Relaxed surfaces of Bi4Ti3O12 (I4/mmm)

Miller indices refer to the conventional cell with roughly a = 3.8 Å, c = 33.2 Å. A slab's termination, or an adsorbate's site, needn't be the most stable one. Unless it was free, the lattice is the bulk crystal's, which may come from another functional.

A (107) slab with NH3 added as an adsorbate (24 Bi, 3 H, 1 N, 72 O and 18 Ti atoms), relaxed in r2SCAN with the first 35 atoms held:
118
Lattice="7.6217 0 0 -1.9054 21.1252 0 0 0 23.5657" pbc="T T F"
O -0.02 1.697 6.322
O 5.783 19.468 6.434
O 1.927 16.634 6.545
O 2.001 19.464 6.494
O 5.711 16.665 6.578
O 1.883 5.575 6.777
O 5.75 5.572 6.772
O 1.929 10.924 6.756
O 5.756 10.926 6.768
O 1.808 13.7 6.945
O 5.669 13.696 6.95
Ti 0.003 5.606 7.34
O 1.935 0.246 7.353
O 5.661 0.255 7.366
Ti 3.816 5.606 7.366
Ti 5.675 20.905 7.383
Bi 1.668 2.413 7.514
Bi 5.911 2.422 7.532
Bi 3.252 17.933 7.486
Bi 1.963 8.962 7.569
Bi 5.756 8.958 7.574
Bi -0.58 17.944 7.552
Ti 1.872 20.861 7.57
Bi 0.524 12.148 7.664
Bi 4.365 12.16 7.688
Ti 1.809 15.283 7.775
Ti 5.619 15.28 7.782
O -0.045 15.603 8.237
O 3.767 15.559 8.236
O -0.002 4.079 8.355
O 3.825 7.013 8.392
O 0.039 9.768 8.357
O 3.849 9.806 8.351
O 3.815 4.283 8.526
O 0.002 6.877 8.52
O 3.724 1.67 8.559
O 0.224 1.573 8.854
O 5.806 20.02 9.098
O 1.838 20.073 9.205
O 1.898 17.263 9.256
O 5.933 17.267 9.262
O 5.759 11.788 9.581
O 1.45 11.768 9.744
O 1.802 14.569 9.731
O 5.772 2.766 9.812
O 1.908 8.731 9.825
O 5.73 8.75 9.795
O 5.724 14.579 9.808
Ti 3.83 3.074 10.041
O 1.93 3.056 10.155
Ti -0.012 3.166 10.233
O 3.788 18.591 10.307
Bi 1.789 6.564 10.394
Bi 5.751 6.357 10.517
Bi -0.002 9.751 10.548
Bi -0.227 15.825 10.453
Ti 5.58 18.762 10.489
Bi 1.838 0.509 10.585
Bi 3.878 9.622 10.593
Bi 3.415 16.054 10.571
Ti 1.769 18.746 10.724
Bi 5.62 0.282 10.832
O 3.747 12.888 10.939
Ti 5.58 12.998 10.899
Ti 1.886 13.097 10.919
O -0.038 18.881 10.878
O -0.139 4.699 11.173
O -0.06 7.522 11.245
O 3.82 7.477 11.237
O 3.783 1.532 11.286
O 4.239 4.355 11.397
O -0.037 13.57 11.439
O 0.028 1.7 11.482
O 5.488 17.155 11.785
O 2.234 20.12 11.935
O 2.014 17.268 11.987
O 5.291 20.003 12.005
O 2.391 14.682 12.234
O 5.795 11.821 12.476
O 1.85 6.487 12.608
O 1.913 9.352 12.61
O 1.879 0.522 12.833
O 5.677 6.336 12.788
O 5.579 9.106 12.805
O 1.775 12.187 12.8
O 5.436 14.489 12.77
O 5.706 0.902 13.023
Ti 3.761 0.903 13.338
Ti 0.062 1.058 13.396
Bi 5.147 4.04 13.354
Bi 1.601 4.186 13.369
Bi 3.752 7.31 13.418
O -0.136 15.903 13.395
Ti 5.612 16.424 13.379
Bi -0.043 7.266 13.491
Bi -0.127 13.69 13.587
Ti 5.669 10.571 13.736
Ti 1.844 16.324 13.722
Ti 1.858 10.641 13.76
Bi 3.531 13.827 13.789
Bi 4.236 19.455 13.839
O 3.604 2.563 13.973
O 3.81 16.069 14.028
Bi 0.229 19.346 14.084
O 3.604 5.243 14.165
O 0.341 2.522 14.256
O -0.043 10.599 14.347
O 3.761 10.694 14.331
O 0.186 5.346 14.366
O 5.783 17.971 14.401
O 1.672 14.655 14.696
O 1.559 17.748 14.729
O 1.785 20.8 14.665
O 5.654 20.788 14.66
N -0.125 19.527 16.411
H -0.948 20.118 16.494
H -0.281 18.623 16.839
H 0.689 19.982 16.805

A (107) slab with NH3 added as an adsorbate (24 Bi, 3 H, 1 N, 72 O and 18 Ti atoms), relaxed in r2SCAN with the first 35 atoms held:
118
Lattice="7.6217 0 0 -1.9054 21.1252 0 0 0 23.5657" pbc="T T F"
O -0.02 1.697 6.322
O 5.783 19.468 6.434
O 1.927 16.634 6.545
O 2.001 19.464 6.494
O 5.711 16.665 6.578
O 1.883 5.575 6.777
O 5.75 5.572 6.772
O 1.929 10.924 6.756
O 5.756 10.926 6.768
O 1.808 13.7 6.945
O 5.669 13.696 6.95
Ti 0.003 5.606 7.34
O 1.935 0.246 7.353
O 5.661 0.255 7.366
Ti 3.816 5.606 7.366
Ti 5.675 20.905 7.383
Bi 1.668 2.413 7.514
Bi 5.911 2.422 7.532
Bi 3.252 17.933 7.486
Bi 1.963 8.962 7.569
Bi 5.756 8.958 7.574
Bi -0.58 17.944 7.552
Ti 1.872 20.861 7.57
Bi 0.524 12.148 7.664
Bi 4.365 12.16 7.688
Ti 1.809 15.283 7.775
Ti 5.619 15.28 7.782
O -0.045 15.603 8.237
O 3.767 15.559 8.236
O -0.002 4.079 8.355
O 3.825 7.013 8.392
O 0.039 9.768 8.357
O 3.849 9.806 8.351
O 3.815 4.283 8.526
O 0.002 6.877 8.52
O 3.742 1.671 8.543
O 0.312 1.541 8.94
O -1.692 20 9.035
O 1.964 17.307 9.235
O 1.871 20.085 9.218
O 5.893 17.297 9.269
O 5.833 11.685 9.6
O 1.441 11.848 9.673
O 5.812 2.688 9.809
O 1.883 8.694 9.83
O 5.719 8.746 9.783
O 5.726 14.592 9.829
O 1.778 14.661 9.79
Ti 3.75 3.018 10.038
O 1.951 3.329 10.065
Ti 0.029 3.181 10.265
Bi 1.502 0.153 10.45
Bi 1.715 6.509 10.353
O 3.829 18.704 10.365
Bi 5.691 6.224 10.542
Bi -0.169 15.771 10.511
Bi 5.472 0.251 10.623
Bi 3.879 9.556 10.608
Bi -0.044 9.677 10.553
Bi 3.437 15.886 10.604
Ti 5.585 18.615 10.631
O 3.777 13.024 10.721
Ti 1.798 18.658 10.658
Ti 5.636 12.939 10.816
O 0.012 18.886 10.815
Ti 1.931 13.023 10.964
O -0.211 4.756 11.144
O 3.653 1.496 11.266
O 3.773 7.44 11.257
O -0.098 7.492 11.26
O 4.298 4.317 11.394
O -0.139 13.628 11.46
O 0.305 1.956 11.628
O 5.513 20.431 11.628
O 2.061 17.219 11.879
O 5.576 17.282 11.954
O 2.331 20.069 11.977
O 2.369 14.54 12.324
O 1.824 11.88 12.496
O 1.802 6.356 12.602
O 5.532 9.356 12.606
O 5.591 12.176 12.614
O 5.676 1.066 12.799
O 5.626 6.303 12.8
O 1.869 9.096 12.898
O 1.865 0.26 13.11
Ti 7.485 0.84 13.209
Ti 3.668 0.895 13.179
O -0.015 15.945 13.213
Bi 1.58 4.099 13.345
Bi 5.124 3.987 13.359
Bi 3.655 7.248 13.418
Bi -0.073 7.174 13.493
Ti 5.587 10.714 13.689
Bi -0.026 13.787 13.724
Ti 1.807 16.433 13.68
Ti 5.723 16.551 13.704
Ti 1.822 10.6 13.755
O 3.793 16.151 13.775
Bi 3.43 19.319 13.813
O 3.525 2.512 13.899
O 3.521 5.155 14.138
Bi 3.548 13.999 14.073
O 0.13 5.23 14.347
O -0.129 10.724 14.275
O 3.712 10.732 14.345
O 5.727 14.647 14.309
O 0.374 2.255 14.406
O 5.341 20.653 14.451
O 1.802 17.966 14.55
O 2.151 20.801 14.588
O 5.907 17.826 14.811
Bi -0.205 19.886 14.799
O 1.728 14.905 14.884
H 0.841 1.817 15.172
N 1.613 0.434 16.237
H 2.514 0.583 16.681
H 0.924 0.284 16.966

A (107) slab with NH3 added as an adsorbate (24 Bi, 3 H, 1 N, 72 O and 18 Ti atoms), relaxed in r2SCAN with the first 35 atoms held:
118
Lattice="7.6217 0 0 -1.9054 21.1252 0 0 0 23.5657" pbc="T T F"
O -0.02 1.697 6.322
O 5.783 19.468 6.434
O 1.927 16.634 6.545
O 2.001 19.464 6.494
O 5.711 16.665 6.578
O 1.883 5.575 6.777
O 5.75 5.572 6.772
O 1.929 10.924 6.756
O 5.756 10.926 6.768
O 1.808 13.7 6.945
O 5.669 13.696 6.95
Ti 0.003 5.606 7.34
O 1.935 0.246 7.353
O 5.661 0.255 7.366
Ti 3.816 5.606 7.366
Ti 5.675 20.905 7.383
Bi 1.668 2.413 7.514
Bi 5.911 2.422 7.532
Bi 3.252 17.933 7.486
Bi 1.963 8.962 7.569
Bi 5.756 8.958 7.574
Bi -0.58 17.944 7.552
Ti 1.872 20.861 7.57
Bi 0.524 12.148 7.664
Bi 4.365 12.16 7.688
Ti 1.809 15.283 7.775
Ti 5.619 15.28 7.782
O -0.045 15.603 8.237
O 3.767 15.559 8.236
O -0.002 4.079 8.355
O 3.825 7.013 8.392
O 0.039 9.768 8.357
O 3.849 9.806 8.351
O 3.815 4.283 8.526
O 0.002 6.877 8.52
O 3.738 1.678 8.556
O 0.308 1.529 8.933
O -1.687 19.988 9.034
O 1.941 17.313 9.22
O 5.886 17.288 9.244
O 1.856 20.086 9.22
O 5.872 11.68 9.629
O 1.432 11.85 9.694
O 5.808 2.703 9.819
O 1.885 8.708 9.831
O 5.715 8.752 9.783
O 5.726 14.592 9.833
O 1.788 14.664 9.802
Ti 3.741 3.023 10.04
O 1.937 3.321 10.059
Ti 0.022 3.186 10.261
O 3.814 18.679 10.329
Bi 1.729 6.545 10.365
Bi 1.467 0.162 10.48
Bi 5.675 6.26 10.542
Bi -0.051 9.71 10.549
Bi -0.168 15.8 10.499
Bi 3.879 9.587 10.607
Bi 3.464 15.923 10.588
Ti 5.562 18.638 10.597
Ti 1.785 18.679 10.632
Bi 5.496 0.284 10.698
O 3.782 12.976 10.684
Ti 5.639 12.952 10.822
O 0.004 18.834 10.826
Ti 1.95 13.046 10.953
O -0.215 4.714 11.21
O -0.111 7.504 11.25
O 3.632 1.523 11.302
O 3.781 7.463 11.253
O 4.273 4.351 11.385
O -0.12 13.663 11.473
O 0.298 1.876 11.583
O 5.496 20.346 11.621
O 2.089 17.229 11.859
O 5.518 17.203 11.889
O 2.334 20.073 11.994
O 2.484 14.582 12.337
O 1.817 11.964 12.536
O 1.788 6.44 12.61
O 5.543 9.421 12.586
O 5.589 12.248 12.644
O 5.663 1.073 12.824
O 5.615 6.347 12.797
O 1.86 9.177 12.86
O 1.839 0.25 13.203
Ti 3.665 0.957 13.213
O -0.019 16.002 13.157
Ti 7.516 1.027 13.33
Bi 1.475 4.138 13.338
Bi 5.092 4.052 13.358
Bi 3.643 7.282 13.429
Bi -0.088 7.256 13.478
Ti 5.721 16.628 13.634
Ti 5.584 10.766 13.693
Bi -0.035 13.843 13.705
Ti 1.783 16.548 13.652
Ti 1.82 10.656 13.758
Bi 3.426 19.441 13.839
O 3.481 2.551 13.944
O 3.781 16.305 13.908
Bi 3.53 14.12 14.146
O 3.512 5.219 14.152
O 5.714 14.749 14.23
O 0.263 2.442 14.3
O -0.137 10.768 14.288
O 0.099 5.327 14.359
O 3.715 10.766 14.351
O 1.659 18.131 14.44
O -1.554 18.006 14.634
O 5.355 20.763 14.579
O 2.168 20.908 14.64
O 1.676 15.03 14.865
Bi -0.284 19.912 14.86
H 1.203 1.567 15.847
H 2.739 1.191 16.328
N 1.772 0.882 16.354
H 1.46 0.847 17.316

A (107) slab (24 Bi, 72 O and 18 Ti atoms), relaxed in r2SCAN with the first 35 atoms held:
114
Lattice="7.6217 0 0 -1.9054 21.1252 0 0 0 23.5657" pbc="T T F"
O -0.02 1.697 6.322
O 5.783 19.468 6.434
O 1.927 16.634 6.545
O 2.001 19.464 6.494
O 5.711 16.665 6.578
O 1.883 5.575 6.777
O 5.75 5.572 6.772
O 1.929 10.924 6.756
O 5.756 10.926 6.768
O 1.808 13.7 6.945
O 5.669 13.696 6.95
Ti 0.003 5.606 7.34
O 1.935 0.246 7.353
O 5.661 0.255 7.366
Ti 3.816 5.606 7.366
Ti 5.675 20.905 7.383
Bi 1.668 2.413 7.514
Bi 5.911 2.422 7.532
Bi 3.252 17.933 7.486
Bi 1.963 8.962 7.569
Bi 5.756 8.958 7.574
Bi -0.58 17.944 7.552
Ti 1.872 20.861 7.57
Bi 0.524 12.148 7.664
Bi 4.365 12.16 7.688
Ti 1.809 15.283 7.775
Ti 5.619 15.28 7.782
O -0.045 15.603 8.237
O 3.767 15.559 8.236
O -0.002 4.079 8.355
O 3.825 7.013 8.392
O 0.039 9.768 8.357
O 3.849 9.806 8.351
O 3.815 4.283 8.526
O 0.002 6.877 8.52
O 3.741 1.678 8.553
O 0.312 1.521 8.935
O -1.68 19.98 9.03
O 1.94 17.303 9.228
O 5.884 17.283 9.238
O 1.841 20.085 9.217
O 5.812 11.712 9.604
O 1.451 11.864 9.709
O 5.81 2.703 9.823
O 1.886 8.703 9.831
O 5.714 8.75 9.783
O 5.731 14.603 9.828
O 1.78 14.668 9.812
Ti 3.741 3.032 10.045
O 1.936 3.322 10.057
Ti 0.025 3.185 10.265
O 3.807 18.685 10.291
Bi 1.736 6.538 10.376
Bi 1.475 0.179 10.49
Bi 5.673 6.253 10.544
Bi -0.174 15.83 10.477
Bi 3.878 9.579 10.612
Bi -0.048 9.684 10.561
Bi 3.453 15.928 10.581
Ti 1.781 18.693 10.639
Ti 5.549 18.675 10.558
Bi 5.488 0.313 10.7
O 3.774 13.044 10.763
Ti 5.622 12.967 10.826
O 0 18.812 10.828
Ti 1.929 13.06 10.971
O -0.215 4.706 11.216
O -0.108 7.501 11.248
O 3.621 1.519 11.297
O 3.782 7.455 11.25
O 4.278 4.35 11.383
O -0.116 13.685 11.464
O 0.312 1.858 11.581
O 5.489 20.337 11.616
O 5.459 17.215 11.868
O 2.105 17.252 11.869
O 2.347 20.082 11.989
O 2.426 14.633 12.405
O 1.789 6.448 12.616
O 5.556 9.384 12.599
O 1.784 12.008 12.569
O 5.66 12.193 12.611
O 5.662 1.063 12.819
O 5.618 6.347 12.794
O 1.866 9.212 12.807
O -0.054 16.049 13.134
O 1.842 0.179 13.227
Ti 3.653 0.947 13.23
Ti 7.525 1.01 13.343
Bi 5.09 4.044 13.371
Bi 1.463 4.12 13.365
Bi 3.651 7.275 13.433
Bi -0.09 7.25 13.487
Bi -0.059 13.873 13.649
Ti 5.666 16.667 13.575
Ti 5.605 10.742 13.691
Ti 1.705 16.627 13.655
Ti 1.826 10.66 13.752
Bi 3.457 19.501 13.848
O 3.467 2.561 13.906
O 5.625 14.755 13.968
O 3.746 16.417 14.002
O 3.524 5.227 14.159
Bi 3.45 14.219 14.213
O 0.24 2.445 14.264
O -0.123 10.742 14.3
O 3.725 10.766 14.328
O 0.083 5.326 14.363
O 1.453 18.256 14.37
O -1.459 18.064 14.553
O 5.331 20.727 14.562
O 2.191 20.939 14.657
O 1.603 15.166 14.897
Bi -0.266 19.821 14.88
